Relaxed crystal structures

KCrSe2 (R-3m), relaxed in r2SCAN+rVV10:
{"group": "R-3m", "cell": {"a": 3.815, "c": 22.021}, "sites": [["Cr", "3a", 0, 0, 0], ["K", "3b", 0, 0, 0.5], ["Se", "6c", 0, 0, 0.2727]]}

CsCrSe2 (R-3m), relaxed in r2SCAN+rVV10:
{"group": "R-3m", "cell": {"a": 3.867, "c": 23.991}, "sites": [["Cr", "3a", 0, 0, 0], ["Cs", "3b", 0, 0, 0.5], ["Se", "6c", 0, 0, 0.2786]]}

TlCrSe2 (R3m), relaxed in r2SCAN+rVV10:
{"group": "R3m", "cell": {"a": 3.753, "c": 22.734}, "sites": [["Cr", "3a", 0, 0, 0], ["Tl", "3a", 0, 0, 0.1667], ["Se", "3a", 0, 0, 0.3936], ["Se", "3a", 0, 0, 0.6073]]}

K4CrSe2Cl3 (R-3m), relaxed in r2SCAN+rVV10:
{"group": "R-3m", "cell": {"a": 4.023, "c": 56.619}, "sites": [["Cr", "3a", 0, 0, 0], ["Se", "6c", 0, 0, 0.311], ["K", "6c", 0, 0, 0.3958], ["Cl", "6c", 0, 0, 0.0972], ["K", "6c", 0, 0, 0.2014], ["Cl", "3b", 0, 0, 0.5]]}

K4CrSe2Cl3 (R-3m), relaxed in r2SCAN+rVV10:
{"group": "R-3m", "cell": {"a": 4.023, "c": 113.233}, "sites": [["K", "3a", 0, 0, 0], ["Se", "6c", 0, 0, 0.3533], ["Cr", "6c", 0, 0, 0.3021], ["Se", "6c", 0, 0, 0.0424], ["K", "6c", 0, 0, 0.3958], ["Cl", "6c", 0, 0, 0.2535], ["K", "6c", 0, 0, 0.0972], ["Cl", "6c", 0, 0, 0.4479], ["K", "6c", 0, 0, 0.2014], ["Cl", "6c", 0, 0, 0.1493], ["K", "3b", 0, 0, 0.5]]}

K4CrSe2Cl3 (P3m1), relaxed in r2SCAN+rVV10:
{"group": "P3m1", "cell": {"a": 4.016, "c": 37.916}, "sites": [["K", "1a", 0, 0, 0], ["Se", "1b", "1/3", "2/3", 0.0602], ["Cr", "1c", "2/3", "1/3", 0.0937], ["Se", "1a", 0, 0, 0.1272], ["K", "1b", "1/3", "2/3", 0.1872], ["Cl", "1c", "2/3", "1/3", 0.239], ["K", "1a", 0, 0, 0.2911], ["Cl", "1b", "1/3", "2/3", 0.343], ["K", "1c", "2/3", "1/3", 0.395], ["Cl", "1a", 0, 0, 0.4469], ["K", "1b", "1/3", "2/3", 0.4989], ["Cl", "1c", "2/3", "1/3", 0.5508], ["K", "1a", 0, 0, 0.6028], ["Cl", "1b", "1/3", "2/3", 0.6548], ["K", "1c", "2/3", "1/3", 0.7067], ["Cl", "1a", 0, 0, 0.7587], ["K", "1b", "1/3", "2/3", 0.8106], ["Se", "1c", "2/3", "1/3", 0.8705], ["Cr", "1a", 0, 0, 0.9039], ["Se", "1b", "1/3", "2/3", 0.9378]]}

K4CrSe2Cl3 (P63/mmc), relaxed in r2SCAN+rVV10:
{"group": "P6_3/mmc", "cell": {"a": 4.007, "c": 38.09}, "sites": [["Cr", "2a", 0, 0, 0], ["Se", "4f", "1/3", "2/3", 0.0334], ["K", "4f", "1/3", "2/3", 0.9068], ["Cl", "4e", 0, 0, 0.1454], ["K", "4f", "1/3", "2/3", 0.8023], ["Cl", "2c", "1/3", "2/3", 0.25]]}
